Relaxed structures: Pm-3m PrMg(100) on Pnma SrZrO3(101)

4 cells of PrMg(100) on 1 of SrZrO3(101), with [001] along [010]; the film is strained by +5.0% and +4.9% in the plane and −9.6% along its normal. The learned potential PET-MAD placed the film on the substrate, for up to three pairs of terminations. DFT then relaxed up to 6 Å on each side of the interface, with the rest of the substrate held and the rest of the film rigid, and the same atoms of each slab alone.

The interface (12 Mg, 60 O, 12 Pr, 20 Sr and 20 Zr atoms), relaxed in r2SCAN+rVV10:
124
Lattice="8.203 0 0 0 8.208 0 0 0 43.2" pbc="T T F"
O 0.373 7.87 6.734
O 3.73 7.867 6.734
Sr 2.051 1.557 6.803
O 4.453 4.135 6.758
O 7.848 4.135 6.758
Sr 2.055 6.104 6.83
Sr 6.156 2.248 6.931
Sr 6.151 6.005 6.976
O 6.153 0.186 8.348
O 0.395 1.924 8.549
O 3.704 1.923 8.548
O 2.05 4.441 8.604
Zr 4.129 8.081 8.742
Zr 8.176 8.08 8.742
Zr 0.016 3.983 8.761
Zr 4.086 3.981 8.762
O 6.152 3.54 9.026
O 4.501 6.032 9.015
O 7.802 6.033 9.014
O 2.051 7.771 9.091
Sr 2.05 1.841 10.7
O 4.419 0.168 10.84
O 7.887 0.168 10.841
Sr 2.051 5.9 10.779
O 0.321 3.709 10.858
O 3.78 3.709 10.859
Sr 6.152 2.035 11.007
Sr 6.152 6.192 10.96
O 6.152 4.231 12.518
O 0.313 6.062 12.583
O 3.789 6.062 12.583
O 2.051 0.279 12.669
Zr 0 4.011 12.892
Zr 4.102 4.011 12.892
Zr 0 8.115 12.892
Zr 4.102 8.115 12.892
O 6.152 7.742 13.115
O 4.414 1.96 13.2
O 7.89 1.96 13.2
O 2.051 3.791 13.266
Sr 2.051 1.823 14.844
Sr 2.051 5.977 14.793
O 4.414 4.335 14.942
O 7.89 4.335 14.942
O 0.313 7.822 14.945
O 3.789 7.822 14.945
Sr 6.152 2.126 15.043
Sr 6.152 6.18 15.094
O 6.152 0.158 16.621
O 0.313 1.989 16.687
O 3.789 1.989 16.687
O 2.051 4.414 16.773
Zr 0 4.042 16.995
Zr 4.102 4.042 16.995
Zr 0 8.146 16.995
Zr 4.102 8.146 16.995
O 6.152 3.67 17.218
O 4.414 6.095 17.304
O 7.89 6.095 17.304
O 2.051 7.926 17.369
Sr 2.051 1.904 18.897
Sr 2.051 5.958 18.947
O 4.414 0.262 19.046
O 7.89 0.262 19.046
O 0.313 3.749 19.049
O 3.789 3.749 19.049
Sr 6.152 6.261 19.147
Sr 6.152 2.107 19.198
O 6.152 4.293 20.725
O 0.338 6.122 20.823
O 3.764 6.122 20.823
O 2.051 0.346 20.906
Zr 0.009 4.065 21.091
Zr 4.093 4.065 21.091
Zr 4.109 8.18 21.09
Zr 8.196 8.18 21.089
O 6.152 7.779 21.304
O 4.432 2.02 21.399
O 7.873 2.02 21.399
O 2.051 3.821 21.491
Sr 2.052 6.075 22.981
Sr 2.05 1.843 23.061
O 4.403 4.369 23.145
O 7.901 4.368 23.145
Sr 6.153 2.195 23.219
O 0.255 7.934 23.154
O 3.847 7.933 23.154
Sr 6.152 6.209 23.256
O 6.152 0.415 25.027
O 0.363 2.063 25.043
O 3.734 2.063 25.04
O 2.05 4.542 25.056
Zr 0.011 4.104 25.199
Zr 4.091 4.103 25.199
Zr 4.108 8.178 25.23
Zr 8.197 8.176 25.229
O 6.152 3.739 25.378
O 4.495 6.159 25.422
O 7.806 6.159 25.421
O 2.05 7.933 25.412
Pr 2.05 1.915 27.032
Pr 2.054 6.104 27.109
Pr 6.158 2 27.154
Pr 6.152 5.967 27.265
Mg 0.084 3.95 28.983
Mg 4.021 3.946 28.982
Mg 4.108 8.187 28.964
Mg 8.2 8.183 28.966
Pr 2.054 6.091 30.943
Pr 2.052 1.948 30.984
Pr 6.154 1.99 30.971
Pr 6.154 6.081 30.956
Mg 0.002 4.028 32.824
Mg 4.103 4.028 32.824
Mg 0.002 8.132 32.824
Mg 4.103 8.132 32.824
Pr 2.05 1.976 34.666
Pr 6.152 1.976 34.666
Pr 2.05 6.08 34.666
Pr 6.152 6.08 34.666
Mg 0.001 4.023 36.529
Mg 4.103 4.023 36.529
Mg 0.001 8.127 36.529
Mg 4.103 8.127 36.529

The strained slab of Pm-3m PrMg(100) alone (12 Mg and 12 Pr atoms), relaxed in r2SCAN+rVV10:
24
Lattice="8.203 0 0 0 8.208 0 0 0 22.4" pbc="T T F"
Pr 2.055 1.992 6.508
Pr 6.157 1.991 6.509
Pr 2.055 6.095 6.51
Pr 6.157 6.096 6.511
Mg 0.005 4.043 8.287
Mg 4.106 4.043 8.287
Mg 0.004 8.148 8.287
Mg 4.106 8.148 8.287
Pr 2.056 1.992 10.133
Pr 6.157 1.992 10.133
Pr 2.056 6.096 10.133
Pr 6.157 6.096 10.133
Mg 0.005 4.044 12.005
Mg 4.107 4.044 12.005
Mg 0.005 8.148 12.005
Mg 4.107 8.148 12.005
Pr 2.054 1.992 13.846
Pr 6.155 1.992 13.846
Pr 2.054 6.096 13.846
Pr 6.155 6.096 13.846
Mg 0.005 4.039 15.71
Mg 4.106 4.039 15.71
Mg 0.005 8.143 15.71
Mg 4.106 8.143 15.71

The interface (12 Mg, 60 O, 12 Pr, 20 Sr and 20 Zr atoms), relaxed in r2SCAN+rVV10:
124
Lattice="8.203 0 0 0 8.208 0 0 0 44.8" pbc="T T F"
O 6.154 3.922 7.196
O 0.106 6.015 7.346
O 4.003 6.015 7.346
O 2.052 0.025 7.397
Zr 4.168 3.995 7.591
Zr 8.138 3.996 7.591
Zr 0.025 8.034 7.623
Zr 4.075 8.034 7.622
O 2.054 3.882 7.788
O 6.154 8.02 7.846
O 4.171 1.909 7.854
O 8.139 1.91 7.857
Sr 2.05 1.871 9.35
Sr 2.05 5.934 9.323
Sr 6.152 1.986 9.478
O 4.437 4.248 9.544
O 7.872 4.251 9.545
Sr 6.151 6.165 9.619
O 0.28 7.743 9.57
O 3.824 7.745 9.57
O 6.153 0.105 11.216
O 0.333 1.929 11.307
O 3.768 1.929 11.307
O 2.051 4.365 11.349
Zr 4.108 3.972 11.611
Zr 8.196 3.973 11.611
Zr 4.102 8.098 11.618
Zr 8.201 8.098 11.618
O 6.152 3.607 11.822
O 4.414 6.033 11.908
O 7.89 6.033 11.908
O 2.051 7.864 11.973
Sr 2.051 1.842 13.5
O 4.414 0.2 13.65
O 7.89 0.2 13.65
Sr 2.051 5.896 13.551
O 0.313 3.687 13.652
O 3.789 3.687 13.652
Sr 6.152 2.045 13.802
Sr 6.152 6.199 13.751
O 6.152 4.231 15.329
O 0.313 6.062 15.394
O 3.789 6.062 15.394
O 2.051 0.279 15.48
Zr 0 4.011 15.703
Zr 4.102 4.011 15.703
Zr 0 8.115 15.703
Zr 4.102 8.115 15.703
O 6.152 7.742 15.926
O 4.414 1.96 16.012
O 7.89 1.96 16.012
O 2.051 3.791 16.077
Sr 2.051 5.977 17.604
Sr 2.051 1.823 17.655
O 4.414 4.335 17.754
O 7.89 4.335 17.754
O 0.313 7.822 17.756
O 3.789 7.822 17.756
Sr 6.152 2.126 17.855
Sr 6.152 6.18 17.905
O 6.152 0.158 19.433
O 0.313 1.989 19.498
O 3.789 1.989 19.498
O 2.051 4.414 19.584
Zr 0 4.042 19.807
Zr 4.102 4.042 19.807
Zr 0 8.146 19.807
Zr 4.102 8.146 19.807
O 6.152 3.67 20.03
O 4.414 6.095 20.115
O 7.89 6.095 20.115
O 2.051 7.926 20.181
Sr 2.051 1.913 21.709
O 4.416 0.236 21.849
O 7.889 0.237 21.849
Sr 2.051 5.962 21.759
O 0.305 3.776 21.858
O 3.797 3.776 21.858
Sr 6.152 6.255 21.935
Sr 6.152 2.089 21.993
O 6.152 4.351 23.626
O 2.051 0.327 23.673
O 0.325 6.119 23.668
O 3.777 6.119 23.668
Zr 0.015 4.059 23.932
Zr 4.087 4.059 23.932
Zr -0.001 8.172 23.921
Zr 4.102 8.172 23.921
O 4.432 2.018 24.131
O 7.873 2.018 24.131
O 6.152 7.812 24.088
O 2.051 3.815 24.246
Sr 2.051 6.087 25.733
Sr 2.051 1.844 25.782
Sr 6.152 6.072 25.84
Sr 6.152 2.164 25.906
O 4.371 4.275 25.996
O 7.934 4.276 25.996
O 0.288 8.001 25.98
O 3.815 8.001 25.98
Pr 0.017 4.105 28.377
Pr 4.086 4.105 28.378
Pr 0.028 8.127 28.361
Pr 4.075 8.127 28.362
Mg 6.154 1.998 30.123
Mg 2.052 2.011 30.155
Mg 2.052 6.11 30.198
Mg 6.154 6.127 30.168
Pr 0.004 4.053 32.113
Pr 4.101 4.053 32.111
Pr 4.107 8.174 32.114
Pr 8.201 8.173 32.115
Mg 2.052 2.009 33.991
Mg 6.154 2.009 33.991
Mg 2.052 6.113 33.991
Mg 6.154 6.113 33.991
Pr -0.001 4.061 35.833
Pr 4.101 4.061 35.833
Pr -0.001 8.165 35.833
Pr 4.101 8.165 35.833
Mg 2.052 2.004 37.696
Mg 6.153 2.004 37.696
Mg 2.052 6.108 37.696
Mg 6.153 6.108 37.696

The interface (12 Mg, 60 O, 12 Pr, 20 Sr and 20 Zr atoms), relaxed in r2SCAN+rVV10:
124
Lattice="8.203 0 0 0 8.208 0 0 0 43.2" pbc="T T F"
O 6.154 3.922 6.649
O 2.052 0.025 6.85
O 0.106 6.015 6.799
O 4.003 6.015 6.799
Zr 4.168 3.995 7.043
Zr 8.138 3.996 7.044
Zr 0.025 8.034 7.075
Zr 4.075 8.034 7.074
O 2.054 3.882 7.241
O 4.171 1.909 7.306
O 8.139 1.91 7.309
O 6.154 8.02 7.299
Sr 2.05 1.871 8.802
Sr 2.05 5.934 8.776
Sr 6.152 1.986 8.931
O 4.437 4.248 8.997
O 7.872 4.251 8.998
O 0.28 7.743 9.023
O 3.824 7.745 9.023
Sr 6.151 6.165 9.072
O 6.153 0.105 10.669
O 0.333 1.929 10.76
O 3.768 1.929 10.76
O 2.051 4.365 10.802
Zr 4.108 3.972 11.063
Zr 8.196 3.973 11.063
Zr 4.102 8.098 11.071
Zr 8.201 8.098 11.071
O 6.152 3.607 11.275
O 4.414 6.033 11.36
O 7.89 6.033 11.36
O 2.051 7.864 11.426
Sr 2.051 1.842 12.953
Sr 2.051 5.896 13.004
O 4.414 0.2 13.103
O 7.89 0.2 13.103
O 0.313 3.687 13.105
O 3.789 3.687 13.105
Sr 6.152 6.199 13.204
Sr 6.152 2.045 13.254
O 6.152 4.231 14.782
O 0.313 6.062 14.847
O 3.789 6.062 14.847
O 2.051 0.279 14.933
Zr 0 4.011 15.156
Zr 4.102 4.011 15.156
Zr 0 8.115 15.156
Zr 4.102 8.115 15.156
O 6.152 7.742 15.379
O 4.414 1.96 15.464
O 7.89 1.96 15.464
O 2.051 3.791 15.53
Sr 2.051 1.823 17.108
Sr 2.051 5.977 17.057
O 4.414 4.335 17.206
O 7.89 4.335 17.206
O 0.313 7.822 17.209
O 3.789 7.822 17.209
Sr 6.152 2.126 17.308
Sr 6.152 6.18 17.358
O 6.152 0.158 18.885
O 0.313 1.989 18.951
O 3.789 1.989 18.951
O 2.051 4.414 19.037
Zr 0 4.042 19.259
Zr 4.102 4.042 19.259
Zr 0 8.146 19.259
Zr 4.102 8.146 19.259
O 6.152 3.67 19.482
O 4.414 6.095 19.568
O 7.89 6.095 19.568
O 2.051 7.926 19.634
Sr 2.051 1.91 21.151
Sr 2.05 5.962 21.204
O 4.422 0.237 21.302
O 7.882 0.236 21.302
O 0.316 3.777 21.313
O 3.787 3.775 21.313
Sr 6.152 2.097 21.447
Sr 6.152 6.26 21.386
O 2.051 0.348 23.121
O 6.152 4.351 23.057
O 0.342 6.121 23.123
O 3.759 6.121 23.12
Zr 0.017 4.066 23.384
Zr 4.084 4.066 23.384
Zr 4.104 8.174 23.372
Zr 8.2 8.174 23.372
O 4.439 2.021 23.593
O 7.864 2.021 23.591
O 6.152 7.791 23.556
O 2.051 3.816 23.746
Sr 2.051 1.817 25.25
Sr 2.051 6.101 25.218
Sr 6.153 6.078 25.346
Sr 6.154 2.218 25.37
O 4.409 4.279 25.436
O 7.894 4.275 25.436
O 0.3 8.005 25.418
O 3.8 8.001 25.418
Mg 0.054 4.119 27.406
Mg 4.048 4.12 27.406
Mg 0.018 8.133 27.399
Mg 4.083 8.132 27.399
Pr 6.15 1.986 29.47
Pr 2.049 2.054 29.464
Pr 2.049 6.105 29.541
Pr 6.152 6.155 29.542
Mg 4.121 4.057 31.313
Mg 8.182 4.056 31.314
Mg 0.021 8.201 31.318
Mg 4.079 8.2 31.317
Pr 2.05 2.025 33.145
Pr 6.152 2.025 33.145
Pr 2.05 6.129 33.145
Pr 6.152 6.129 33.145
Mg 0.002 4.076 34.946
Mg 4.103 4.076 34.946
Mg 0.002 8.18 34.946
Mg 4.103 8.18 34.946
Pr 2.05 2.021 36.651
Pr 6.152 2.021 36.651
Pr 2.05 6.125 36.651
Pr 6.152 6.125 36.651

The strained slab of Pm-3m PrMg(100) alone (12 Mg and 12 Pr atoms), relaxed in r2SCAN+rVV10:
24
Lattice="8.203 0 0 0 8.208 0 0 0 22.4" pbc="T T F"
Mg 0.235 4.256 6.61
Mg 3.878 4.253 6.614
Mg 0.229 8.015 6.609
Mg 3.884 8.018 6.612
Pr 6.162 2.029 8.371
Pr 2.057 2.032 8.514
Pr 6.152 6.133 8.479
Pr 2.052 6.14 8.614
Mg 4.161 0.022 10.344
Mg 8.147 0.019 10.346
Mg 4.159 4.042 10.344
Mg 8.148 4.044 10.345
Pr 2.049 2.032 12.211
Pr 6.15 2.032 12.211
Pr 2.049 6.136 12.211
Pr 6.15 6.136 12.211
Mg 0 4.083 14.012
Mg 4.102 4.083 14.012
Mg 0 8.187 14.012
Mg 4.102 8.187 14.012
Pr 2.049 2.028 15.717
Pr 6.151 2.028 15.717
Pr 2.049 6.132 15.717
Pr 6.151 6.132 15.717
